Relaxed structures from a DFT study of gaseous PFCl2; name: dichlorofluorophosphine

They can include metastable forms and fragments. An ion may have rearranged or come apart. Learned potentials proposed many of the starting structures.

The neutral form of PFCl2 (2 Cl, 1 F and 1 P atoms, singlet), relaxed in ωB97X-D3(BJ):
4
pbc="F F F"
P -0.499 -0.113 -0.449
F 0.831 -0.853 -0.886
Cl 0.274 1.748 -0.138
Cl -0.606 -0.782 1.473

The cation of PFCl2 (2 Cl, 1 F and 1 P atoms, charge +1, doublet), relaxed in ωB97X-D3(BJ):
4
pbc="F F F"
P -0.234 -0.136 -0.339
F 1.103 -0.792 -0.672
Cl 0.001 1.78 -0.327
Cl -0.87 -0.852 1.337

The anion of PFCl2 (2 Cl, 1 F and 1 P atoms, charge -1, doublet), relaxed in ωB97X-D3(BJ):
4
pbc="F F F"
P -0.226 0.232 0.278
F 0.626 -0.641 -0.766
Cl 0.32 2.158 -0.964
Cl -0.721 -1.749 1.453
